Relaxed structures: InAs/In0.6875Al0.3125As on In0.75Al0.25As(001)

Each layer is strained to the substrate's lattice, and an alloy is one quasirandom cell.

A superlattice of the two layers (Al6As48In42), relaxed in r2SCAN:
96
Lattice="8.4584 0 0 0 8.4584 0 0 0 36.3701" pbc="T T T"
In 0.006 0.004 0.838
In 4.224 0.005 0.849
In 0.005 4.223 0.781
In 4.224 4.223 0.833
As 2.112 0.003 2.389
As 6.348 0.001 2.377
As 2.101 4.224 2.363
As 6.358 4.227 2.352
In 2.111 2.12 3.923
In 6.349 2.12 3.913
In 2.111 6.337 3.916
In 6.349 6.337 3.91
As 4.233 2.117 5.459
As 8.457 2.115 5.466
As 4.232 6.341 5.455
As 8.457 6.343 5.463
In -0.001 4.23 7.006
In 4.231 4.23 7.004
In 0 8.457 7.008
In 4.231 8.457 7.004
As 2.115 4.229 8.546
As 6.344 4.229 8.547
As 2.115 0 8.553
As 6.345 -0.001 8.555
In 2.112 2.119 10.096
In 6.347 2.12 10.096
In 2.112 6.339 10.095
In 6.347 6.338 10.096
As 0 2.131 11.648
As 4.229 2.123 11.633
As 0 6.328 11.647
As 4.23 6.336 11.632
In -0.001 -0.001 13.167
In 4.23 -0.001 13.16
In 0 4.23 13.225
In 4.23 4.23 13.188
As 6.341 -0.001 14.701
As 2.118 8.456 14.697
As 2.135 4.231 14.758
As 6.324 4.231 14.762
In 2.138 2.087 16.267
In 6.321 2.087 16.275
In 2.138 6.372 16.275
In 6.321 6.372 16.278
As 0.004 2.098 17.774
As 0.002 6.361 17.784
As 4.225 2.002 17.858
As 4.227 6.457 17.867
In 0.004 0.005 19.345
Al 4.225 0.006 19.306
In 0.005 4.225 19.284
In 4.224 4.225 19.272
As 2.236 0.005 20.773
As 6.222 0.015 20.755
As 2.119 4.226 20.813
As 6.34 4.215 20.793
In 6.301 2.115 22.345
In 2.16 6.345 22.337
In 6.303 6.344 22.291
In 2.158 2.115 22.351
As 8.456 2.108 23.837
As 8.439 6.354 23.79
As 4.255 6.24 23.915
As 4.232 2.218 23.962
Al 4.249 4.25 25.366
In 8.431 4.252 25.359
In 4.253 8.439 25.354
In 8.429 8.44 25.352
As 2.221 4.334 26.771
As 2.112 8.357 26.838
As 6.34 0.001 26.934
As 6.229 4.231 26.865
In 2.153 2.125 28.218
Al 6.306 2.12 28.223
Al 2.15 6.338 28.214
Al 6.31 6.34 28.218
As 0 6.317 29.471
As 8.357 2.137 29.566
As 4.231 6.437 29.599
As 4.333 2.022 29.694
In 8.44 8.431 31.042
In 4.25 4.253 31.096
In 8.436 4.255 31.091
Al 4.25 8.435 31.079
As 6.251 8.431 32.521
As 2.208 8.454 32.475
As 2.112 4.23 32.597
As 6.345 4.248 32.647
In 2.133 2.08 34.087
In 6.326 2.077 34.101
In 2.134 6.375 34.092
In 6.327 6.375 34.148
As 0.004 2.086 35.621
As 0.016 6.37 35.64
As 4.225 2.105 35.661
As 4.214 6.351 35.681
